Relaxed surfaces of SrCa6Ir (C2/c)

Miller indices refer to the conventional cell with roughly a = 13.8 Å, b = 6.9 Å, c = 13.6 Å, beta = 101.8°. A slab's termination, or an adsorbate's site, needn't be the most stable one. Unless it was free, the lattice is the bulk crystal's, which may come from another functional.

A (111) slab with Ca2IrSr5 beyond the crystal's formula (20 Ca, 4 Ir and 8 Sr atoms, net moment 0.4 μB), relaxed in r2SCAN:
32
Lattice="7.7697 0 0 0.5467 15.3831 0 0 0 25.5408" pbc="T T F"
Sr 7.593 11.787 7.586
Sr 1.004 6.535 7.817
Ca 2.223 2.85 8.463
Ca 3.514 12.437 8.79
Sr 5.178 8.586 8.91
Ca 6.271 3.586 9.25
Ca 0.781 14.964 9.932
Ir 0.885 4.641 9.978
Ir 1.123 12.251 10.057
Ca 1.472 9.534 10.376
Sr 4.187 0.334 10.896
Ca 3.275 5.653 10.864
Ca 6.468 11.937 11.368
Ca 7.243 6.37 11.649
Ca 1.024 2.785 12.056
Ca 2.434 12.6 12.471
Ca 4.358 8.87 13.07
Ca 5.221 3.303 13.485
Ca 7.32 15.1 13.892
Ca 8.094 9.534 14.173
Sr 2.059 5.753 14.645
Ca 2.971 0.434 14.677
Ca 5.32 11.936 15.164
Ir 5.669 9.219 15.483
Ir 5.361 1.446 15.563
Ca 6.011 6.507 15.609
Ca 7.744 2.501 16.29
Sr 1.615 12.884 16.631
Ca 3.278 9.033 16.75
Ca 4.023 3.237 17.077
Sr 5.788 14.935 17.724
Sr 6.969 9.683 17.955

A (111) slab with IrSr7 beyond the crystal's formula (42 Ca, 8 Ir and 14 Sr atoms), relaxed in r2SCAN:
64
Lattice="15.3929 0 0 -0.5519 15.5296 0 0 0 25.5408" pbc="T T F"
Sr 11.525 8.388 7.593
Ca 11.768 0.652 7.827
Sr 6.291 7.005 7.812
Sr 6.016 14.774 7.821
Ca 2.659 5.657 8.459
Ca 2.385 13.424 8.46
Ca 11.945 12.531 8.749
Ca 12.27 4.693 8.775
Sr 8.514 2.902 8.917
Sr 8.206 10.678 8.918
Ca 3.531 1.634 9.264
Ca 3.254 9.395 9.269
Ca 14.713 7.498 9.931
Ca 14.42 15.29 9.915
Ir 4.4 7.05 9.981
Ir 4.12 14.82 9.983
Ir 12.013 7.077 10.057
Ir 11.722 14.871 10.1
Ca 9.307 6.644 10.346
Ca 9.013 14.438 10.38
Sr -0.107 11.372 10.848
Sr 0.195 3.604 10.878
Ca 5.506 4.704 10.869
Ca 5.222 12.477 10.882
Ca 11.882 1.748 11.414
Ca 11.606 9.496 11.355
Ca 6.341 0.764 11.662
Ca 6.073 8.526 11.654
Ca 2.555 6.829 12.064
Ca 2.273 14.597 12.063
Ca 12.397 5.777 12.469
Ca 12.12 13.531 12.487
Ca 8.75 3.727 13.072
Ca 8.474 11.503 13.053
Ca 3.198 2.675 13.477
Ca 2.929 10.436 13.478
Ca 15.073 0.978 13.887
Ca 14.805 8.74 13.878
Ca 9.264 7.756 14.126
Ca 9.54 0.008 14.186
Ca 0.247 4.8 14.672
Sr 5.558 5.9 14.662
Ca -0.02 12.557 14.659
Sr 5.308 13.662 14.693
Ca 11.839 2.86 15.195
Ca 11.581 10.595 15.161
Ir 8.873 10.162 15.441
Ir 9.133 2.427 15.484
Ca 6.433 2.006 15.61
Ir 1.354 2.454 15.56
Ca 6.175 9.744 15.626
Ir 1.081 10.213 15.558
Ca 2.499 0.109 16.272
Ca 2.223 7.87 16.277
Sr 12.632 6.602 16.624
Sr 12.388 14.356 16.623
Ca 8.876 4.811 16.766
Ca 8.649 12.503 16.792
Ca 3.095 3.847 17.082
Ca 2.817 11.61 17.081
Sr 14.855 2.499 17.729
Ca 9.378 8.852 17.714
Sr 14.578 10.26 17.719
Sr 9.621 1.116 17.947

A (111) slab with Ca4IrSr3 beyond the crystal's formula (22 Ca, 4 Ir and 6 Sr atoms, net moment 0.5 μB), relaxed in r2SCAN:
32
Lattice="7.7697 0 0 0.5467 15.3831 0 0 0 25.5408" pbc="T T F"
Sr 7.599 11.742 7.577
Ca 0.987 6.531 8.064
Ca 2.211 2.948 8.464
Ca 3.52 12.393 8.78
Sr 5.183 8.508 8.887
Ca 6.26 3.666 9.257
Ca 0.804 14.955 9.891
Ir 0.871 4.682 10.036
Ir 1.126 12.24 10.044
Ca 1.478 9.524 10.381
Sr 4.201 0.349 10.835
Ca 3.262 5.679 10.927
Ca 6.465 11.918 11.348
Ca 7.232 6.403 11.712
Ca 1.019 2.772 12.065
Ca 2.441 12.597 12.454
Ca 4.352 8.873 13.087
Ca 5.226 3.315 13.475
Ca 7.33 15.068 13.829
Ca 8.097 9.552 14.193
Ca 2.984 0.409 14.613
Sr 2.045 5.739 14.705
Ca 5.314 11.946 15.16
Ir 5.375 1.405 15.505
Ir 5.667 9.23 15.497
Ca 5.988 6.516 15.65
Ca 7.755 2.421 16.284
Sr 1.61 12.963 16.654
Ca 3.272 9.077 16.761
Ca 4.034 3.139 17.077
Ca 5.805 14.939 17.477
Sr 6.963 9.728 17.964

A (111) slab (24 Ca, 4 Ir and 4 Sr atoms, net moment 0.5 μB), relaxed in r2SCAN:
32
Lattice="7.7697 0 0 0.5467 15.3831 0 0 0 25.5408" pbc="T T F"
Ca 7.55 11.783 7.806
Ca 0.983 6.512 8.059
Ca 2.216 2.939 8.474
Ca 3.479 12.389 8.746
Sr 5.212 8.546 8.883
Ca 6.263 3.648 9.27
Ca 0.784 14.959 9.888
Ir 0.873 4.676 10.039
Ir 1.111 12.246 10.072
Ca 1.47 9.527 10.359
Sr 4.179 0.327 10.842
Ca 3.265 5.69 10.911
Ca 6.445 11.919 11.373
Ca 7.234 6.403 11.71
Ca 1.029 2.776 12.078
Ca 2.449 12.599 12.469
Ca 4.344 8.871 13.072
Ca 5.217 3.311 13.463
Ca 7.328 15.067 13.83
Ca 0.347 9.552 14.168
Ca 2.981 0.397 14.63
Sr 2.066 5.761 14.699
Ca 5.322 11.944 15.181
Ir 5.373 1.411 15.502
Ir 5.682 9.224 15.469
Ca 6.009 6.512 15.653
Ca 7.752 2.44 16.271
Sr 1.581 12.925 16.658
Ca 3.313 9.081 16.795
Ca 4.03 3.148 17.067
Ca 5.81 14.958 17.481
Ca 7.012 9.687 17.735

A (111) slab with Ca4IrSr3 beyond the crystal's formula (22 Ca, 4 Ir and 6 Sr atoms, net moment 0.5 μB), relaxed in r2SCAN:
32
Lattice="7.7697 0 0 0.5467 15.3831 0 0 0 25.5408" pbc="T T F"
Ca 7.552 11.791 7.809
Ca 0.934 6.549 8.05
Sr 2.239 2.853 8.208
Ca 3.473 12.437 8.751
Sr 5.19 8.574 8.874
Ca 6.262 3.636 9.278
Ca 0.74 14.949 9.912
Ir 0.886 4.658 9.982
Ir 1.107 12.248 10.081
Ca 1.471 9.534 10.363
Sr 4.165 0.333 10.886
Ca 3.268 5.677 10.865
Ca 6.44 11.925 11.379
Ca 7.252 6.379 11.67
Ca 1.035 2.777 12.042
Ca 2.439 12.608 12.481
Ca 4.353 8.863 13.06
Ca 5.211 3.31 13.499
Ca 7.31 15.092 13.871
Ca 0.353 9.546 14.162
Ca 2.977 0.41 14.676
Sr 2.081 5.754 14.655
Ca 5.321 11.936 15.177
Ir 5.686 9.223 15.46
Ir 5.36 1.429 15.558
Ca 6.052 6.521 15.629
Ca 7.754 2.451 16.263
Sr 1.603 12.896 16.667
Ca 3.319 9.034 16.79
Sr 4.007 3.234 17.333
Ca 5.858 14.922 17.491
Ca 7.01 9.679 17.732

A (111) slab with Ca2 beyond the crystal's formula (50 Ca, 8 Ir and 8 Sr atoms, net moment 0.6 μB), relaxed in r2SCAN:
66
Lattice="15.3929 0 0 -0.5519 15.5296 0 0 0 26.9891" pbc="T T F"
Ca 12.074 13.355 8
Ca 8.654 3.664 8.527
Ca 8.485 11.478 8.551
Ca 3.356 2.29 8.751
Ca 3.032 10.107 8.778
Ca 15.191 0.838 9.17
Ca 14.88 8.771 9.159
Ca 8.88 15.495 9.446
Ca 9.085 7.759 9.483
Sr 5.324 5.902 9.601
Sr 5.094 13.654 9.613
Ca 0.408 4.646 9.962
Ca 0.015 12.434 10.033
Ca 11.831 2.729 10.583
Ir 1.512 2.295 10.718
Ca 11.548 10.555 10.681
Ir 9.135 2.334 10.791
Ir 1.209 10.095 10.766
Ir 8.842 10.103 10.834
Ca 6.425 1.892 11.041
Ca 6.133 9.695 11.047
Sr 12.428 6.609 11.563
Ca 2.348 7.747 11.591
Ca 2.099 15.486 11.578
Sr 12.178 14.408 11.678
Ca 8.731 4.745 12.103
Ca 8.468 12.525 12.131
Ca 3.202 3.785 12.359
Ca 2.912 11.563 12.412
Ca 15.047 2.094 12.784
Ca 14.769 9.821 12.848
Ca 9.509 1.026 13.206
Ca 9.231 8.769 13.221
Ca 5.61 6.761 13.769
Ca 5.332 14.504 13.783
Ca 0.072 5.709 14.142
Ca -0.206 13.436 14.206
Ca 11.929 3.966 14.577
Ca 11.639 11.745 14.63
Ca 6.373 3.005 14.858
Ca 6.11 10.784 14.886
Sr 2.663 1.121 15.311
Ca 12.742 0.043 15.411
Ca 12.493 7.783 15.398
Sr 2.413 8.921 15.426
Ca 8.708 5.834 15.942
Ca 8.416 13.638 15.948
Ir 5.999 5.427 16.155
Ir 13.632 5.435 16.223
Ir 5.706 13.196 16.198
Ca 3.293 4.974 16.308
Ir 13.329 13.235 16.271
Ca 3.01 12.801 16.406
Ca 14.826 3.096 16.956
Ca 14.433 10.884 17.027
Sr 9.747 1.875 17.376
Sr 9.517 9.627 17.388
Ca 5.961 0.035 17.543
Ca 5.756 7.771 17.506
Ca -0.039 6.759 17.83
Ca -0.35 14.692 17.819
Ca 11.809 5.423 18.211
Ca 11.485 13.239 18.238
Ca 6.356 4.051 18.438
Ca 6.187 11.865 18.462
Ca 2.767 2.174 18.989

A (111) slab with IrSr7 beyond the crystal's formula (42 Ca, 8 Ir and 14 Sr atoms, net moment 0.2 μB), relaxed in r2SCAN:
64
Lattice="15.3929 0 0 -0.5519 15.5296 0 0 0 25.5408" pbc="T T F"
Sr 11.494 8.386 7.588
Ca 11.762 0.643 7.828
Sr 6.287 7.014 7.821
Ca 6.04 14.837 8.052
Sr 2.388 13.409 8.186
Ca 2.668 5.65 8.475
Ca 12.258 4.689 8.769
Ca 11.968 12.527 8.751
Sr 8.493 2.879 8.91
Sr 8.175 10.721 8.879
Ca 3.605 1.673 9.241
Ca 3.24 9.368 9.303
Ca 14.704 7.505 9.916
Ca 14.408 15.304 9.906
Ir 4.409 7.04 10.003
Ir 12.003 7.077 10.048
Ir 4.131 14.831 9.967
Ir 11.719 14.868 10.103
Ca 9.3 6.636 10.346
Ca 9.015 14.434 10.39
Sr 0.198 3.598 10.865
Ca 5.533 4.709 10.892
Sr -0.089 11.38 10.859
Ca 5.206 12.479 10.872
Ca 11.594 9.499 11.343
Ca 11.88 1.75 11.412
Ca 6.339 0.753 11.677
Ca 6.082 8.536 11.658
Ca 2.259 14.608 12.026
Ca 2.554 6.818 12.078
Ca 12.393 5.782 12.462
Ca 12.129 13.531 12.491
Ca 8.465 11.503 13.049
Ca 8.753 3.722 13.079
Ca 3.199 2.686 13.463
Ca 2.943 10.425 13.515
Ca 15.064 0.968 13.882
Ca 14.807 8.751 13.864
Ca 9.266 7.754 14.129
Ca 9.552 0.005 14.198
Ca 0.221 4.795 14.649
Sr 5.555 5.906 14.676
Ca -0.005 12.555 14.669
Sr 5.291 13.654 14.681
Ca 11.846 2.868 15.194
Ca 11.579 10.599 15.151
Ir 8.876 10.165 15.438
Ir 9.143 2.427 15.492
Ir 1.344 2.464 15.538
Ca 6.443 1.999 15.625
Ca 6.187 9.73 15.635
Ir 1.07 10.203 15.574
Ca 2.513 0.137 16.238
Ca 2.149 7.831 16.3
Sr 12.653 6.625 16.631
Sr 12.42 14.313 16.662
Ca 8.889 4.815 16.772
Ca 8.626 12.507 16.79
Ca 3.085 3.854 17.066
Sr 2.814 11.625 17.355
Ca 14.554 10.197 17.489
Sr 14.859 2.49 17.72
Ca 9.385 8.861 17.713
Sr 9.652 1.118 17.953

A (111) slab with IrSr7 beyond the crystal's formula (18 Ca, 4 Ir and 10 Sr atoms, net moment 0.4 μB), relaxed in r2SCAN:
32
Lattice="7.7697 0 0 0.5467 15.3831 0 0 0 25.5408" pbc="T T F"
Sr 7.586 11.822 7.596
Sr 0.943 6.561 7.803
Sr 2.25 2.743 8.208
Ca 3.502 12.496 8.797
Sr 5.149 8.626 8.893
Ca 6.273 3.557 9.264
Ir 0.896 4.614 9.924
Ca 0.735 14.958 9.973
Ir 1.117 12.256 10.074
Ca 1.466 9.543 10.372
Ca 3.278 5.642 10.808
Sr 4.169 0.331 10.953
Ca 6.459 11.942 11.38
Ca 7.256 6.346 11.598
Ca 1.036 2.786 12.03
Ca 2.426 12.603 12.491
Ca 4.367 8.867 13.05
Ca 5.21 3.301 13.511
Ca 7.306 15.124 13.943
Ca 8.103 9.529 14.161
Sr 2.077 5.756 14.588
Ca 2.967 0.446 14.733
Ca 5.327 11.928 15.169
Ir 5.676 9.214 15.466
Ir 5.349 1.473 15.617
Ca 6.057 6.513 15.568
Ca 7.743 2.53 16.277
Sr 1.644 12.845 16.648
Ca 3.291 8.974 16.744
Sr 3.995 3.345 17.333
Sr 5.85 14.909 17.737
Sr 6.976 9.649 17.945

A (111) slab with Ca12Ir2 beyond the crystal's formula (48 Ca, 8 Ir and 6 Sr atoms, net moment 1.3 μB), relaxed in r2SCAN:
62
Lattice="15.3929 0 0 -0.5519 15.5296 0 0 0 25.5408" pbc="T T F"
Ca 11.737 0.651 7.745
Ca 11.041 8.479 7.933
Ca 5.831 15.066 7.927
Ca 6.264 7.552 8.239
Ca 2.817 5.77 8.48
Ca 2.369 13.441 8.469
Ca 12.138 4.843 8.701
Ca 11.958 12.473 8.736
Sr 8.443 2.957 8.832
Ca 3.489 1.647 9.349
Ca 2.995 9.437 9.49
Ca 14.562 7.659 9.809
Ca 14.367 15.308 9.825
Ir 4.138 14.809 9.991
Ir 11.664 14.84 10.019
Ir 4.392 7.205 10.143
Ir 11.872 7.167 10.092
Ca 8.962 14.394 10.254
Ca 9.218 6.571 10.547
Ca 5.338 12.43 10.656
Sr 0.13 3.698 10.776
Ca 5.559 4.82 10.864
Sr -0.208 11.499 11.038
Ca 11.827 1.78 11.253
Ca 11.567 9.529 11.492
Ca 6.362 0.77 11.649
Ca 6.028 8.608 11.886
Ca 2.301 14.521 12.074
Ca 2.49 6.8 12.156
Ca 12.052 13.542 12.433
Ca 12.422 5.82 12.456
Ca 8.724 3.684 13.084
Ca 8.542 11.492 13.107
Ca 3.263 2.704 13.384
Ca 2.9 10.513 13.467
Ca 15.118 0.896 13.655
Ca 14.784 8.734 13.892
Ca 9.027 15.505 14.049
Ca 9.319 7.725 14.287
Sr 5.409 13.535 14.503
Ca 0.195 4.684 14.677
Sr 5.623 5.806 14.765
Ca -0.136 12.603 14.885
Ca 11.928 2.933 14.994
Ca 11.633 10.64 15.286
Ir 1.361 2.299 15.398
Ir 9.274 2.337 15.449
Ir 8.93 10.194 15.522
Ir 1.063 10.224 15.55
Ca 6.584 1.845 15.732
Ca 6.228 9.725 15.715
Ca 2.758 0.067 16.05
Ca 2.264 7.857 16.192
Sr 12.703 6.547 16.709
Ca 9.008 4.661 16.84
Ca 8.636 12.561 16.805
Ca 2.937 3.734 17.061
Ca 2.832 11.592 17.072
Ca 14.882 1.952 17.302
Ca 10.105 1.025 17.608
Ca 14.763 9.968 17.614
Ca 9.409 8.853 17.796

A (111) slab with Ca12Ir2 beyond the crystal's formula (36 Ca, 6 Ir and 4 Sr atoms, net moment 1.9 μB), relaxed in r2SCAN:
46
Lattice="7.7697 0 0 0.5467 15.3831 0 0 0 30.9733" pbc="T T F"
Ca 7.474 11.416 7.974
Ca 7.906 6.407 8.1
Ca 2.073 2.919 8.405
Ca 3.471 12.017 8.874
Ca 6.215 3.237 9.456
Ca 0.736 14.728 9.854
Ir 0.742 4.632 10.016
Ir 1.1 12.008 10.166
Ca 3.206 5.76 10.531
Ca 1.389 9.294 10.526
Sr 4.051 0.082 10.862
Ca 6.488 11.904 11.571
Ca 7.086 6.232 11.767
Ca 1.139 2.726 12.041
Ca 2.444 12.482 12.555
Ca 4.418 8.927 13.082
Ca 5.13 3.209 13.339
Ca 7.389 15.154 13.848
Ca 0.353 9.444 14.205
Sr 2.247 5.827 14.408
Ca 3.074 0.288 14.875
Ca 5.329 11.951 15.342
Ir 5.446 1.522 15.487
Ir 5.72 9.213 15.487
Ca 6.11 6.476 15.631
Ca 7.818 2.756 16.098
Sr 1.423 12.6 16.565
Ca 3.317 8.983 16.768
Ca 4.05 3.273 17.125
Ca 6.309 15.218 17.635
Ca 7.021 9.5 17.891
Ca 1.226 5.945 18.418
Ca 1.984 0.318 18.933
Ca 4.353 12.194 19.206
Ca 4.951 6.523 19.402
Sr 6.841 2.961 20.111
Ca 2.28 9.133 20.447
Ca 0.464 12.667 20.443
Ir 2.569 6.419 20.807
Ir 2.928 13.795 20.957
Ca 2.933 3.699 21.119
Ca 5.224 15.19 21.518
Ca 7.968 6.41 22.1
Ca 1.05 0.125 22.569
Ca 3.533 12.019 22.873
Ca 3.965 7.01 22.999

A (111) slab with Ca24Sr4 beyond the crystal's formula (36 Ca, 2 Ir and 6 Sr atoms, net moment 0.2 μB), relaxed in r2SCAN:
44
Lattice="7.7697 0 0 0.5467 15.3831 0 0 0 30.9733" pbc="T T F"
Ca 7.505 11.856 7.997
Ca 0.947 6.498 8.11
Ca 2.296 2.872 8.542
Ca 3.551 12.324 8.786
Sr 5.256 8.629 9.029
Ca 6.252 3.509 9.355
Ca 0.837 15.068 9.957
Ca 1.472 9.412 10.423
Sr 4.183 0.22 10.826
Ca 3.345 5.722 10.877
Ca 6.4 11.963 11.537
Ca 7.228 6.351 11.729
Ca 1.164 2.728 12.172
Ca 2.471 12.574 12.473
Ca 4.368 8.962 13.092
Ca 5.177 3.254 13.345
Ca 7.399 15.156 13.858
Ca 8.09 9.469 14.121
Sr 2.201 5.835 14.606
Ca 3.084 0.303 14.82
Ca 5.341 11.948 15.356
Ir 5.446 1.522 15.487
Ir 5.72 9.213 15.487
Ca 6.098 6.479 15.617
Ca 7.808 2.741 16.153
Sr 1.468 12.591 16.367
Ca 3.35 8.957 16.852
Ca 4.041 3.27 17.115
Ca 6.262 15.173 17.628
Ca 7.071 9.464 17.881
Ca 1.199 5.853 18.5
Ca 1.959 0.316 18.802
Ca 4.211 12.076 19.244
Ca 5.039 6.463 19.436
Sr 6.709 2.823 20.148
Ca 8.095 12.704 20.096
Ca 2.198 9.014 20.55
Ca 2.832 3.359 21.017
Ca 5.187 14.917 21.618
Sr 6.183 9.797 21.944
Ca 7.888 6.102 22.187
Ca 0.827 0.171 22.431
Ca 2.722 11.928 22.864
Ca 3.934 6.57 22.976

A (111) slab with Ca26Sr4 beyond the crystal's formula (38 Ca, 2 Ir and 6 Sr atoms, net moment 0.2 μB), relaxed in r2SCAN:
46
Lattice="7.7697 0 0 0.5467 15.3831 0 0 0 32.4215" pbc="T T F"
Ca 2.755 12.462 8.041
Ca 4.372 8.897 8.647
Ca 5.517 3.34 8.828
Ca 7.484 14.96 9.132
Ca 0.484 9.42 9.454
Sr 2.108 5.601 9.689
Ca 3.094 0.347 10.055
Ca 5.438 11.98 10.727
Ca 6.102 6.353 11.063
Ca 0.178 2.642 11.543
Sr 1.578 12.601 11.7
Ca 3.253 8.918 12.237
Ca 4.038 3.307 12.437
Ca 6.328 15.119 12.911
Ca 7.114 9.477 13.188
Ca 1.235 5.916 13.817
Ca 2.027 0.235 14.089
Ca 4.301 12.114 14.603
Ca 4.963 6.417 14.829
Sr 6.856 2.823 15.309
Ca 0.501 12.628 15.572
Ca 2.209 8.901 16.053
Ir 2.597 6.17 16.211
Ir 2.87 13.861 16.211
Ca 2.984 3.439 16.369
Ca 5.239 15.094 16.849
Sr 6.107 9.517 17.112
Ca 0.23 5.923 17.592
Ca 0.893 0.225 17.819
Ca 3.167 12.104 18.332
Ca 3.958 6.423 18.605
Ca 5.849 2.863 19.233
Ca 7.182 12.604 19.511
Ca 1.156 9.033 19.985
Ca 1.94 3.422 20.184
Sr 4.162 15.122 20.722
Ca 5.016 9.698 20.879
Ca 6.861 5.987 21.358
Ca 7.525 0.36 21.695
Ca 2.1 11.993 22.366
Sr 3.086 6.739 22.733
Ca 4.709 2.919 22.968
Ca 6.026 12.762 23.29
Ca 7.447 9 23.593
Ca 0.822 3.443 23.775
Ca 2.985 15.261 24.38

A (111) slab with Ca28Sr4 beyond the crystal's formula (40 Ca, 2 Ir and 6 Sr atoms, net moment 2.4 μB), relaxed in r2SCAN:
48
Lattice="7.7697 0 0 0.5467 15.3831 0 0 0 32.9235" pbc="T T F"
Ca 1.446 2.101 8.005
Ca 2.952 12.935 8.211
Ca 4.372 9.15 8.888
Ca 5.257 3.137 8.989
Ca 7.353 14.864 9.379
Ca 0.488 9.649 9.613
Sr 2.189 5.77 9.974
Ca 3.131 0.267 10.641
Ca 5.416 12.039 11.071
Ca 6.123 6.397 11.179
Ca 0.185 2.662 11.658
Sr 1.574 12.573 11.958
Ca 3.246 8.916 12.47
Ca 4.035 3.36 12.705
Ca 6.413 15.13 13.225
Ca 7.107 9.473 13.402
Ca 1.199 5.923 14.081
Ca 2.039 0.264 14.388
Ca 4.303 12.117 14.859
Ca 4.946 6.432 15.042
Sr 6.864 2.856 15.553
Ca 0.5 12.611 15.821
Ca 2.191 8.889 16.292
Ir 2.597 6.17 16.462
Ir 2.87 13.861 16.462
Ca 3.003 3.451 16.632
Ca 5.24 15.111 17.103
Sr 6.099 9.484 17.37
Ca 0.247 5.907 17.882
Ca 0.89 0.222 18.065
Ca 3.154 12.076 18.535
Ca 3.995 6.416 18.843
Ca 5.856 2.866 19.522
Ca 7.097 12.593 19.698
Ca 1.158 8.98 20.219
Ca 1.947 3.423 20.453
Sr 4.166 15.15 20.965
Ca 5.009 9.678 21.265
Ca 6.84 5.943 21.744
Ca 7.547 0.301 21.853
Ca 2.063 12.073 22.283
Sr 3.004 6.569 22.95
Ca 4.705 2.69 23.31
Ca 6.157 12.859 23.544
Ca 7.707 9.203 23.934
Ca 0.822 3.189 24.035
Ca 2.788 14.788 24.712
Ca 3.748 10.239 24.919
